Relaxed structures from a DFT study of these cases:
- a 2-atom Cu cluster on Si0.5Ge0.5(100)-(2×1), with one H on each dimer atom
- a single Cu adatom on Si0.5Ge0.5(100)-(2×1), with one H on each dimer atom
- a 3-atom Cu cluster on Si0.5Ge0.5(100)-(2×1), with one H on each dimer atom
- a 4-atom Cu cluster on Si0.5Ge0.5(100)-(2×1), with one H on each dimer atom
- a 5-atom Cu cluster on Si0.5Ge0.5(100)-(2×1), with one H on each dimer atom
- a 6-atom Cu cluster on Si0.5Ge0.5(100)-(2×1), with one H on each dimer atom

They can include metastable forms and reference structures, such as a clean host or a free molecule. Learned potentials proposed many of the starting structures, and made any amorphous part.

A slab (Cu3Ge28H24Si28, net moment 1 μB), relaxed in r2SCAN+rVV10 with the first 32 atoms held:
83
Lattice="11.0667 0 0 0 11.0667 0 0 0 29.1" pbc="T T F"
H 3.598 0.842 2.015
H 9.121 0.841 2.006
H 4.704 1.916 2.021
H 10.257 1.954 2.036
H 0.807 3.582 2.037
H 6.372 3.599 2.017
H 1.93 4.685 2.029
H 7.483 4.721 2.046
H 9.133 6.326 2.044
H 3.584 6.371 2
H 4.724 7.488 2.036
H 10.237 7.505 2.044
H 0.831 9.102 2.049
H 6.342 9.119 2.042
H 1.928 10.234 2.017
H 7.467 10.225 2.018
Ge 2.767 0 2.959
Ge 8.3 0 2.959
Si 0 2.767 2.959
Ge 5.533 2.767 2.959
Ge 2.767 5.533 2.959
Si 8.3 5.533 2.959
Si 0 8.3 2.959
Si 5.533 8.3 2.959
Si 1.383 1.383 4.343
Ge 6.917 1.383 4.343
Si 4.15 4.15 4.343
Ge 9.683 4.15 4.343
Si 1.383 6.917 4.343
Si 6.917 6.917 4.343
Ge 4.15 9.683 4.343
Ge 9.683 9.683 4.343
Si 2.724 2.816 5.681
Si 0.044 5.521 5.704
Ge 5.545 5.514 5.722
Ge 2.756 8.275 5.743
Si 8.269 8.299 5.685
Si 5.543 11.053 5.702
Ge 11.055 0.047 5.758
Ge 8.332 2.74 5.792
Ge 4.107 1.372 6.987
Ge 9.663 6.898 7.01
Si 1.379 9.693 7.045
Si 1.36 4.147 7.137
Si 6.932 4.147 7.088
Ge 6.908 9.676 7.129
Si 9.709 1.399 7.237
Ge 4.175 6.905 7.211
Si 2.71 0.005 8.344
Ge 5.543 2.724 8.388
Si 8.27 5.543 8.387
Ge -0.001 8.327 8.385
Si 0.027 2.786 8.573
Si 5.544 8.322 8.605
Ge 8.331 11.04 8.63
Ge 2.727 5.515 8.653
Si 1.417 1.293 9.809
Si 4.024 9.773 9.767
Ge 4.19 4.023 9.939
Ge 9.635 4.247 9.865
Si 6.975 6.887 9.862
Si 9.779 9.61 9.906
Ge 6.851 1.409 9.989
Ge 1.292 7.067 10.023
Cu 3.709 7.479 10.296
Si 4.949 0.424 11.078
Si 6.034 5.025 11.057
Ge 8.828 7.783 11.136
Si 0.464 10.627 11.07
Ge 3.217 2.141 11.152
Ge 7.803 3.311 11.197
Si 10.541 6.038 11.166
Ge 2.189 8.934 11.605
Cu 5.566 7.122 11.888
Cu 4.519 9.261 12.087
H 0.025 0.075 12.405
H 5.744 5.526 12.528
H 5.142 10.901 12.512
H 2.816 2.481 12.595
H 10.856 5.631 12.567
H 8.43 8.162 12.569
H 8.203 3.006 12.651
H 5.679 8.418 12.849

A slab (Cu3Ge28H24Si28, net moment 1 μB), relaxed in PBEsol with the first 32 atoms held:
83
Lattice="11.0667 0 0 0 11.0667 0 0 0 29.1" pbc="T T F"
H 3.598 0.842 2.015
H 9.121 0.841 2.006
H 4.704 1.916 2.021
H 10.257 1.954 2.036
H 0.807 3.582 2.037
H 6.372 3.599 2.017
H 1.93 4.685 2.029
H 7.483 4.721 2.046
H 9.133 6.326 2.044
H 3.584 6.371 2
H 4.724 7.488 2.036
H 10.237 7.505 2.044
H 0.831 9.102 2.049
H 6.342 9.119 2.042
H 1.928 10.234 2.017
H 7.467 10.225 2.018
Ge 2.767 0 2.959
Ge 8.3 0 2.959
Si 0 2.767 2.959
Ge 5.533 2.767 2.959
Ge 2.767 5.533 2.959
Si 8.3 5.533 2.959
Si 0 8.3 2.959
Si 5.533 8.3 2.959
Si 1.383 1.383 4.343
Ge 6.917 1.383 4.343
Si 4.15 4.15 4.343
Ge 9.683 4.15 4.343
Si 1.383 6.917 4.343
Si 6.917 6.917 4.343
Ge 4.15 9.683 4.343
Ge 9.683 9.683 4.343
Si 2.721 2.818 5.674
Si 0.051 5.516 5.706
Ge 5.548 5.506 5.719
Ge 2.745 8.28 5.741
Si 8.278 8.295 5.669
Si 5.54 11.064 5.697
Ge 11.052 0.048 5.766
Ge 8.332 2.737 5.799
Ge 4.118 1.398 6.993
Ge 9.67 6.9 7.011
Si 1.358 4.131 7.139
Si 6.932 4.146 7.099
Si 1.384 9.701 7.061
Ge 6.925 9.683 7.09
Ge 4.167 6.899 7.196
Si 9.691 1.38 7.252
Si 2.729 0.025 8.341
Ge 5.543 2.743 8.432
Si 8.273 5.548 8.388
Ge 11.064 8.326 8.409
Si 5.58 8.33 8.521
Si 0.013 2.766 8.566
Ge 2.735 5.492 8.617
Ge 8.3 11.014 8.672
Si 4.077 9.74 9.726
Si 1.419 1.304 9.811
Ge 9.621 4.224 9.858
Si 6.964 6.864 9.867
Ge 6.824 1.382 10.05
Ge 4.193 4.059 9.977
Ge 1.289 6.948 9.975
Si 9.761 9.599 9.955
Cu 6.372 9.088 10.637
Si 4.899 0.404 11.113
Si 6.066 5.034 11.091
Ge 2.224 8.94 11.067
Si 0.459 10.643 11.084
Ge 3.203 2.17 11.158
Ge 7.791 3.307 11.221
Si 10.529 6.002 11.16
Ge 8.826 7.76 11.177
Cu 5.704 7.202 11.962
Cu 4.494 9.258 12.088
H 0.143 11.06 12.495
H 2.772 2.493 12.612
H 5.701 5.614 12.55
H 10.867 5.589 12.568
H 8.455 8.077 12.649
H 2.946 8.756 12.582
H 4.923 10.915 12.601
H 8.217 3.034 12.685

A slab (Cu3Ge28H24Si28), relaxed in rev-vdW-DF2 with the first 32 atoms held:
83
Lattice="11.0667 0 0 0 11.0667 0 0 0 29.1" pbc="T T F"
H 3.598 0.842 2.015
H 9.121 0.841 2.006
H 4.704 1.916 2.021
H 10.257 1.954 2.036
H 0.807 3.582 2.037
H 6.372 3.599 2.017
H 1.93 4.685 2.029
H 7.483 4.721 2.046
H 9.133 6.326 2.044
H 3.584 6.371 2
H 4.724 7.488 2.036
H 10.237 7.505 2.044
H 0.831 9.102 2.049
H 6.342 9.119 2.042
H 1.928 10.234 2.017
H 7.467 10.225 2.018
Ge 2.767 0 2.959
Ge 8.3 0 2.959
Si 0 2.767 2.959
Ge 5.533 2.767 2.959
Ge 2.767 5.533 2.959
Si 8.3 5.533 2.959
Si 0 8.3 2.959
Si 5.533 8.3 2.959
Si 1.383 1.383 4.343
Ge 6.917 1.383 4.343
Si 4.15 4.15 4.343
Ge 9.683 4.15 4.343
Si 1.383 6.917 4.343
Si 6.917 6.917 4.343
Ge 4.15 9.683 4.343
Ge 9.683 9.683 4.343
Si 2.724 2.815 5.691
Si 0.054 5.518 5.725
Ge 5.551 5.51 5.743
Si 8.272 8.289 5.691
Si 5.539 11.059 5.722
Ge 11.058 0.046 5.79
Ge 8.326 2.742 5.824
Ge 2.743 8.285 5.766
Ge 4.119 1.397 7.039
Si 6.932 4.153 7.148
Ge 9.669 6.899 7.053
Si 1.388 9.704 7.112
Ge 6.907 9.662 7.137
Si 1.367 4.134 7.165
Ge 4.187 6.925 7.243
Si 9.688 1.379 7.28
Si 2.738 0.019 8.415
Ge 5.547 2.744 8.502
Si 8.273 5.55 8.457
Ge 11.065 8.326 8.476
Si 0.019 2.764 8.598
Si 5.577 8.333 8.645
Ge 2.751 5.503 8.664
Ge 8.303 11.007 8.708
Si 1.412 1.314 9.871
Ge 9.636 4.213 9.927
Si 4.07 9.754 9.858
Si 6.97 6.846 9.98
Si 9.751 9.603 10.03
Ge 6.837 1.365 10.13
Ge 4.195 4.073 10.064
Ge 1.305 6.948 10.057
Cu 6.373 9.046 10.827
Si 4.891 0.437 11.229
Si 6.085 5.016 11.216
Ge 2.197 8.96 11.196
Si 0.419 10.681 11.172
Ge 3.168 2.2 11.264
Ge 7.824 3.272 11.334
Si 10.562 5.974 11.262
Ge 8.85 7.752 11.288
Cu 5.672 7.167 12.193
Cu 4.491 9.23 12.29
H 0.093 0.052 12.572
H 2.705 2.534 12.712
H 5.741 5.527 12.689
H 10.905 5.542 12.66
H 2.869 8.782 12.72
H 4.968 10.987 12.703
H 8.275 2.993 12.797
H 8.502 8.09 12.767

A slab (Cu3Ge28H24Si28), relaxed in PBEsol with the first 32 atoms held:
83
Lattice="11.0667 0 0 0 11.0667 0 0 0 29.1" pbc="T T F"
H 3.598 0.842 2.015
H 9.121 0.841 2.006
H 4.704 1.916 2.021
H 10.257 1.954 2.036
H 0.807 3.582 2.037
H 6.372 3.599 2.017
H 1.93 4.685 2.029
H 7.483 4.721 2.046
H 9.133 6.326 2.044
H 3.584 6.371 2
H 4.724 7.488 2.036
H 10.237 7.505 2.044
H 0.831 9.102 2.049
H 6.342 9.119 2.042
H 1.928 10.234 2.017
H 7.467 10.225 2.018
Ge 2.767 0 2.959
Ge 8.3 0 2.959
Si 0 2.767 2.959
Ge 5.533 2.767 2.959
Ge 2.767 5.533 2.959
Si 8.3 5.533 2.959
Si 0 8.3 2.959
Si 5.533 8.3 2.959
Si 1.383 1.383 4.343
Ge 6.917 1.383 4.343
Si 4.15 4.15 4.343
Ge 9.683 4.15 4.343
Si 1.383 6.917 4.343
Si 6.917 6.917 4.343
Ge 4.15 9.683 4.343
Ge 9.683 9.683 4.343
Si 2.73 2.801 5.653
Si 0.046 5.517 5.682
Ge 5.541 5.519 5.713
Ge 2.743 8.288 5.746
Si 8.251 8.31 5.692
Si 5.546 11.05 5.729
Ge 0.013 0.039 5.762
Ge 8.326 2.746 5.798
Ge 4.105 1.392 7.008
Ge 9.668 6.899 6.985
Si 1.363 4.124 7.057
Si 6.911 4.15 7.088
Si 1.411 9.715 7.09
Si 9.736 1.403 7.214
Ge 4.159 6.902 7.197
Ge 6.905 9.667 7.189
Si 2.764 0.016 8.418
Ge 5.494 2.787 8.436
Si 8.239 5.579 8.351
Ge 11.033 8.34 8.378
Si 0.067 2.786 8.521
Ge 8.386 0.007 8.617
Ge 2.707 5.46 8.573
Si 5.517 8.269 8.623
Si 4.095 9.729 9.825
Ge 6.886 1.433 9.922
Ge 9.549 4.294 9.881
Si 6.961 6.848 9.862
Si 9.784 9.634 9.939
Si 1.495 1.311 9.974
Ge 1.264 7.061 10.002
Ge 4.206 4.055 10.138
Cu 0.421 3.268 10.776
Cu 2.07 5.02 10.907
Si 5.228 0.229 11.124
Ge 8.739 7.843 11.128
Si 0.51 10.598 11.134
Ge 3.52 1.913 11.219
Ge 7.758 3.318 11.217
Si 6.088 5.087 11.18
Si 10.464 6.108 11.205
Ge 2.285 8.925 11.185
Cu 2.017 3.279 12.451
H 8.267 8.253 12.545
H 5.622 10.821 12.495
H 0.147 10.981 12.544
H 5.792 5.532 12.587
H 2.704 8.565 12.63
H 8.214 2.966 12.654
H 10.664 5.782 12.655
H 3.122 2.149 12.868

A slab (Cu3Ge28H24Si28), relaxed in rev-vdW-DF2 with the first 32 atoms held:
83
Lattice="11.0667 0 0 0 11.0667 0 0 0 29.1" pbc="T T F"
H 3.598 0.842 2.015
H 9.121 0.841 2.006
H 4.704 1.916 2.021
H 10.257 1.954 2.036
H 0.807 3.582 2.037
H 6.372 3.599 2.017
H 1.93 4.685 2.029
H 7.483 4.721 2.046
H 9.133 6.326 2.044
H 3.584 6.371 2
H 4.724 7.488 2.036
H 10.237 7.505 2.044
H 0.831 9.102 2.049
H 6.342 9.119 2.042
H 1.928 10.234 2.017
H 7.467 10.225 2.018
Ge 2.767 0 2.959
Ge 8.3 0 2.959
Si 0 2.767 2.959
Ge 5.533 2.767 2.959
Ge 2.767 5.533 2.959
Si 8.3 5.533 2.959
Si 0 8.3 2.959
Si 5.533 8.3 2.959
Si 1.383 1.383 4.343
Ge 6.917 1.383 4.343
Si 4.15 4.15 4.343
Ge 9.683 4.15 4.343
Si 1.383 6.917 4.343
Si 6.917 6.917 4.343
Ge 4.15 9.683 4.343
Ge 9.683 9.683 4.343
Si 2.727 2.802 5.674
Si 0.051 5.516 5.706
Ge 5.543 5.516 5.734
Si 8.252 8.303 5.709
Si 5.546 11.051 5.748
Ge 0.016 0.043 5.787
Ge 8.328 2.747 5.825
Ge 2.74 8.286 5.768
Ge 4.106 1.392 7.046
Ge 9.668 6.896 7.027
Si 1.363 4.121 7.1
Si 6.913 4.153 7.133
Si 1.409 9.713 7.134
Ge 4.149 6.892 7.237
Ge 6.905 9.663 7.222
Si 9.749 1.416 7.257
Si 8.236 5.58 8.412
Ge 11.032 8.342 8.445
Si 2.773 0.004 8.468
Ge 5.5 2.784 8.497
Si 0.079 2.789 8.589
Ge 8.395 0.014 8.661
Ge 2.701 5.449 8.652
Si 5.509 8.263 8.669
Si 6.946 6.851 9.927
Si 4.099 9.718 9.894
Si 1.51 1.296 10.037
Ge 6.898 1.427 10.007
Ge 9.556 4.309 9.966
Si 9.781 9.651 10.012
Ge 1.251 7.051 10.099
Ge 4.212 4.045 10.231
Cu 0.418 3.243 10.902
Cu 2.084 5.02 11.064
Si 5.246 0.198 11.212
Ge 8.696 7.885 11.22
Si 0.503 10.611 11.229
Ge 3.526 1.894 11.335
Ge 7.769 3.321 11.329
Si 6.084 5.105 11.286
Si 10.424 6.144 11.317
Ge 2.29 8.919 11.288
Cu 2 3.264 12.628
H 8.198 8.317 12.629
H 5.655 10.762 12.566
H 0.127 11.012 12.628
H 5.778 5.573 12.681
H 2.732 8.561 12.735
H 8.237 2.958 12.766
H 10.627 5.804 12.761
H 3.117 2.104 12.991

A slab (Cu4Ge28H24Si28), relaxed in r2SCAN+rVV10 with the first 32 atoms held:
84
Lattice="11.0667 0 0 0 11.0667 0 0 0 29.1" pbc="T T F"
H 3.598 0.842 2.015
H 9.121 0.841 2.006
H 4.704 1.916 2.021
H 10.257 1.954 2.036
H 0.807 3.582 2.037
H 6.372 3.599 2.017
H 1.93 4.685 2.029
H 7.483 4.721 2.046
H 9.133 6.326 2.044
H 3.584 6.371 2
H 4.724 7.488 2.036
H 10.237 7.505 2.044
H 0.831 9.102 2.049
H 6.342 9.119 2.042
H 1.928 10.234 2.017
H 7.467 10.225 2.018
Ge 2.767 0 2.959
Ge 8.3 0 2.959
Si 0 2.767 2.959
Ge 5.533 2.767 2.959
Ge 2.767 5.533 2.959
Si 8.3 5.533 2.959
Si 0 8.3 2.959
Si 5.533 8.3 2.959
Si 1.383 1.383 4.343
Ge 6.917 1.383 4.343
Si 4.15 4.15 4.343
Ge 9.683 4.15 4.343
Si 1.383 6.917 4.343
Si 6.917 6.917 4.343
Ge 4.15 9.683 4.343
Ge 9.683 9.683 4.343
Si 2.727 2.805 5.682
Si 0.048 5.518 5.719
Ge 5.546 5.519 5.712
Ge 2.74 8.285 5.744
Si 8.27 8.299 5.681
Si 5.548 11.057 5.709
Ge 11.065 0.039 5.763
Ge 8.333 2.735 5.798
Ge 4.136 1.399 7.001
Ge 9.682 6.93 7.015
Si 1.357 4.113 7.147
Si 6.942 4.163 7.082
Si 1.383 9.703 7.085
Ge 6.923 9.678 7.127
Si 9.715 1.382 7.236
Ge 4.141 6.881 7.181
Si 2.752 0.026 8.352
Ge 5.514 2.816 8.415
Si 8.296 5.556 8.367
Si 5.535 8.298 8.52
Ge 11.037 8.358 8.455
Si 0.028 2.73 8.6
Ge 2.732 5.476 8.612
Ge 8.333 11.04 8.657
Ge 9.68 4.265 9.842
Si 4.076 9.77 9.779
Si 1.52 1.337 9.862
Si 6.998 6.869 9.858
Ge 1.306 6.956 9.925
Ge 6.858 1.467 9.994
Ge 4.173 4.073 10.005
Si 9.749 9.655 10.096
Cu 6.131 8.959 10.674
Si 0.713 10.536 11.048
Ge 7.729 3.526 11.119
Si 5.968 5.198 11.13
Ge 2.388 8.778 11.124
Si 5.179 0.221 11.198
Ge 3.357 2.11 11.202
Si 10.612 5.996 11.172
Ge 8.819 7.715 11.212
Cu 7.709 10.491 11.351
Cu 8.22 1.535 12.24
Cu 9.847 10.94 12.178
H 10.996 5.507 12.531
H 5.669 5.613 12.531
H 2.803 2.519 12.588
H 2.835 8.462 12.558
H 0.404 10.931 12.572
H 5.119 0.074 12.683
H 8.137 3.114 12.702
H 8.425 7.943 12.682

A slab (Cu4Ge28H24Si28), relaxed in r2SCAN+rVV10 with the first 32 atoms held:
84
Lattice="11.0667 0 0 0 11.0667 0 0 0 29.1" pbc="T T F"
H 3.598 0.842 2.015
H 9.121 0.841 2.006
H 4.704 1.916 2.021
H 10.257 1.954 2.036
H 0.807 3.582 2.037
H 6.372 3.599 2.017
H 1.93 4.685 2.029
H 7.483 4.721 2.046
H 9.133 6.326 2.044
H 3.584 6.371 2
H 4.724 7.488 2.036
H 10.237 7.505 2.044
H 0.831 9.102 2.049
H 6.342 9.119 2.042
H 1.928 10.234 2.017
H 7.467 10.225 2.018
Ge 2.767 0 2.959
Ge 8.3 0 2.959
Si 0 2.767 2.959
Ge 5.533 2.767 2.959
Ge 2.767 5.533 2.959
Si 8.3 5.533 2.959
Si 0 8.3 2.959
Si 5.533 8.3 2.959
Si 1.383 1.383 4.343
Ge 6.917 1.383 4.343
Si 4.15 4.15 4.343
Ge 9.683 4.15 4.343
Si 1.383 6.917 4.343
Si 6.917 6.917 4.343
Ge 4.15 9.683 4.343
Ge 9.683 9.683 4.343
Si 2.733 2.798 5.671
Si 0.037 5.534 5.703
Ge 5.53 5.538 5.728
Si 8.263 8.304 5.698
Si 5.552 11.052 5.716
Ge 0.007 0.03 5.756
Ge 8.328 2.735 5.779
Ge 2.748 8.277 5.758
Ge 4.117 1.375 7
Ge 9.674 6.925 7.024
Si 6.921 4.141 7.06
Si 1.388 4.16 7.093
Si 1.37 9.682 7.089
Si 9.71 1.377 7.195
Ge 4.178 6.935 7.24
Ge 6.915 9.681 7.167
Si 8.26 5.536 8.339
Ge 5.509 2.787 8.402
Si 2.792 11.01 8.358
Si 0.059 2.758 8.466
Ge 11.034 8.342 8.475
Ge 2.716 5.507 8.607
Ge 8.357 0.001 8.664
Si 5.563 8.341 8.654
Si 1.493 1.283 9.778
Ge 9.627 4.231 9.835
Si 6.953 6.805 9.825
Si 4.044 9.718 9.88
Ge 6.844 1.444 10
Ge 4.199 4.118 9.95
Ge 1.346 7.007 9.973
Si 9.71 9.623 10.095
Cu 10.49 2.083 10.625
Si 4.849 0.503 11.075
Ge 3.177 2.259 11.146
Si 5.998 5.121 11.134
Si 10.649 5.919 11.146
Ge 8.862 7.539 11.082
Ge 7.767 3.374 11.211
Ge 2.212 8.922 11.203
Si 0.372 10.836 11.193
Cu 9.03 0.494 11.432
Cu 6.821 0.168 12.186
Cu 8.354 9.491 12.246
H 10.931 5.494 12.547
H 5.635 5.606 12.5
H 5.201 0.131 12.592
H 2.713 2.572 12.576
H 2.774 8.473 12.576
H 8.15 3.101 12.677
H 8.399 7.899 12.661
H 0.468 11.015 12.672

A slab (Cu4Ge28H24Si28), relaxed in r2SCAN+rVV10 with the first 32 atoms held:
84
Lattice="11.0667 0 0 0 11.0667 0 0 0 29.1" pbc="T T F"
H 3.598 0.842 2.015
H 9.121 0.841 2.006
H 4.704 1.916 2.021
H 10.257 1.954 2.036
H 0.807 3.582 2.037
H 6.372 3.599 2.017
H 1.93 4.685 2.029
H 7.483 4.721 2.046
H 9.133 6.326 2.044
H 3.584 6.371 2
H 4.724 7.488 2.036
H 10.237 7.505 2.044
H 0.831 9.102 2.049
H 6.342 9.119 2.042
H 1.928 10.234 2.017
H 7.467 10.225 2.018
Ge 2.767 0 2.959
Ge 8.3 0 2.959
Si 0 2.767 2.959
Ge 5.533 2.767 2.959
Ge 2.767 5.533 2.959
Si 8.3 5.533 2.959
Si 0 8.3 2.959
Si 5.533 8.3 2.959
Si 1.383 1.383 4.343
Ge 6.917 1.383 4.343
Si 4.15 4.15 4.343
Ge 9.683 4.15 4.343
Si 1.383 6.917 4.343
Si 6.917 6.917 4.343
Ge 4.15 9.683 4.343
Ge 9.683 9.683 4.343
Si 2.731 2.806 5.686
Si 0.05 5.521 5.704
Ge 5.539 5.52 5.718
Ge 2.746 8.275 5.735
Si 8.266 8.294 5.686
Si 5.535 11.064 5.71
Ge 11.065 0.048 5.77
Ge 8.331 2.742 5.797
Ge 4.12 1.394 7.022
Ge 9.668 6.896 7.006
Si 1.368 4.138 7.128
Si 6.92 4.149 7.083
Si 1.386 9.684 7.065
Ge 6.934 9.709 7.125
Si 9.726 1.413 7.244
Ge 4.154 6.904 7.191
Ge 5.549 2.762 8.441
Si 8.304 5.504 8.364
Ge 11.038 8.331 8.408
Si 2.76 11.035 8.363
Si 5.56 8.314 8.526
Ge 8.33 0.012 8.638
Si 0.051 2.796 8.594
Ge 2.73 5.496 8.628
Si 1.421 1.258 9.802
Si 7.023 6.855 9.799
Ge 9.581 4.176 9.902
Si 9.761 9.65 9.915
Si 4.086 9.747 9.858
Ge 6.882 1.452 9.998
Ge 4.184 4.084 10.046
Ge 1.311 6.981 10.005
Cu 4.932 7.659 10.679
Si 5.083 0.356 11.133
Ge 3.297 1.995 11.101
Si 10.387 6.088 11.097
Ge 8.729 7.865 11.122
Si 0.443 10.638 11.096
Ge 7.676 3.398 11.232
Si 5.885 5.372 11.233
Ge 2.252 8.921 11.19
Cu 3.545 6.072 11.632
Cu 1.291 5.739 12.22
Cu 2.784 3.956 12.285
H 0.076 0.049 12.463
H 8.266 8.202 12.546
H 5.38 11.011 12.536
H 8.223 2.97 12.619
H 10.729 5.735 12.617
H 2.828 2.359 12.675
H 6.051 5.499 12.713
H 2.602 8.647 12.664

A slab (Cu4Ge28H24Si28), relaxed in r2SCAN+rVV10 with the first 32 atoms held:
84
Lattice="11.0667 0 0 0 11.0667 0 0 0 29.1" pbc="T T F"
H 3.598 0.842 2.015
H 9.121 0.841 2.006
H 4.704 1.916 2.021
H 10.257 1.954 2.036
H 0.807 3.582 2.037
H 6.372 3.599 2.017
H 1.93 4.685 2.029
H 7.483 4.721 2.046
H 9.133 6.326 2.044
H 3.584 6.371 2
H 4.724 7.488 2.036
H 10.237 7.505 2.044
H 0.831 9.102 2.049
H 6.342 9.119 2.042
H 1.928 10.234 2.017
H 7.467 10.225 2.018
Ge 2.767 0 2.959
Ge 8.3 0 2.959
Si 0 2.767 2.959
Ge 5.533 2.767 2.959
Ge 2.767 5.533 2.959
Si 8.3 5.533 2.959
Si 0 8.3 2.959
Si 5.533 8.3 2.959
Si 1.383 1.383 4.343
Ge 6.917 1.383 4.343
Si 4.15 4.15 4.343
Ge 9.683 4.15 4.343
Si 1.383 6.917 4.343
Si 6.917 6.917 4.343
Ge 4.15 9.683 4.343
Ge 9.683 9.683 4.343
Si 2.728 2.809 5.676
Si 0.047 5.522 5.698
Ge 5.547 5.52 5.718
Ge 2.751 8.278 5.741
Si 8.257 8.295 5.681
Si 5.535 11.057 5.712
Ge 0.002 0.043 5.766
Ge 8.332 2.74 5.798
Ge 4.116 1.395 7.006
Ge 9.662 6.9 6.991
Si 1.373 4.149 7.116
Si 6.94 4.163 7.087
Si 1.402 9.703 7.068
Ge 6.892 9.657 7.138
Si 9.715 1.391 7.236
Ge 4.172 6.908 7.19
Ge 5.541 2.778 8.409
Si 8.302 5.537 8.382
Ge 11.043 8.329 8.374
Si 2.785 11.043 8.374
Si 0.059 2.78 8.55
Ge 2.75 5.5 8.608
Si 5.537 8.274 8.623
Ge 8.306 11.032 8.61
Si 1.451 1.305 9.789
Ge 6.819 1.378 9.938
Ge 9.654 4.2 9.852
Si 7.033 6.837 9.916
Si 9.732 9.607 9.9
Si 4.096 9.735 9.904
Ge 4.172 4.057 10.012
Ge 1.322 6.994 9.959
Cu 4.967 7.592 10.868
Si 0.356 10.728 11.044
Si 6.187 5.022 11.141
Si 10.545 6.019 11.135
Ge 2.128 9.053 11.088
Si 4.999 0.413 11.155
Ge 3.24 2.117 11.177
Ge 7.845 3.205 11.158
Ge 8.825 7.789 11.189
Cu 4.094 5.476 11.995
Cu 1.714 5.643 12.145
H 0.017 0.082 12.434
H 5.372 0.01 12.542
H 11.054 5.565 12.545
Cu 3.2 7.505 12.488
H 2.8 2.46 12.609
H 8.28 2.868 12.595
H 5.803 5.229 12.631
H 8.406 8.163 12.617
H 2.405 8.887 12.751

A slab (Cu4Ge28H24Si28), relaxed in r2SCAN+rVV10 with the first 32 atoms held:
84
Lattice="11.0667 0 0 0 11.0667 0 0 0 29.1" pbc="T T F"
H 3.598 0.842 2.015
H 9.121 0.841 2.006
H 4.704 1.916 2.021
H 10.257 1.954 2.036
H 0.807 3.582 2.037
H 6.372 3.599 2.017
H 1.93 4.685 2.029
H 7.483 4.721 2.046
H 9.133 6.326 2.044
H 3.584 6.371 2
H 4.724 7.488 2.036
H 10.237 7.505 2.044
H 0.831 9.102 2.049
H 6.342 9.119 2.042
H 1.928 10.234 2.017
H 7.467 10.225 2.018
Ge 2.767 0 2.959
Ge 8.3 0 2.959
Si 0 2.767 2.959
Ge 5.533 2.767 2.959
Ge 2.767 5.533 2.959
Si 8.3 5.533 2.959
Si 0 8.3 2.959
Si 5.533 8.3 2.959
Si 1.383 1.383 4.343
Ge 6.917 1.383 4.343
Si 4.15 4.15 4.343
Ge 9.683 4.15 4.343
Si 1.383 6.917 4.343
Si 6.917 6.917 4.343
Ge 4.15 9.683 4.343
Ge 9.683 9.683 4.343
Si 2.729 2.812 5.676
Si 0.058 5.517 5.701
Ge 5.537 5.527 5.724
Ge 2.747 8.281 5.743
Si 8.256 8.295 5.691
Si 5.539 11.048 5.718
Ge 11.065 0.047 5.765
Ge 8.333 2.741 5.79
Ge 4.119 1.395 6.991
Ge 9.676 6.901 6.981
Si 1.376 4.137 7.134
Si 6.938 4.16 7.07
Si 1.397 9.707 7.066
Si 9.715 1.401 7.236
Ge 4.149 6.907 7.213
Ge 6.912 9.675 7.171
Si 8.313 5.53 8.348
Si 2.767 0.005 8.36
Ge 5.545 2.771 8.384
Ge 11.046 8.335 8.373
Si 0.048 2.78 8.575
Ge 2.737 5.495 8.644
Si 5.523 8.284 8.627
Ge 8.327 11.059 8.643
Si 1.456 1.311 9.817
Ge 9.648 4.229 9.858
Si 7.037 6.817 9.859
Ge 1.274 6.988 9.942
Si 9.761 9.62 9.915
Si 4.072 9.795 9.878
Ge 6.833 1.425 9.951
Ge 4.24 4.079 9.975
Cu 4.935 7.647 10.866
Si 4.993 0.467 11.149
Si 6.084 5.097 11.149
Ge 8.809 7.792 11.149
Ge 2.207 8.932 11.118
Si 0.444 10.661 11.066
Ge 3.249 2.188 11.166
Ge 7.803 3.299 11.156
Si 10.524 6.044 11.156
H 0.101 0.008 12.459
H 5.344 0.037 12.535
H 2.812 2.532 12.598
H 8.24 2.942 12.59
H 10.876 5.646 12.55
H 8.348 8.159 12.568
H 6.051 5.008 12.813
Cu 5.04 6.223 12.809
Cu 3.45 7.845 12.779
H 2.222 8.828 12.856
Cu 3.822 6.644 14.737
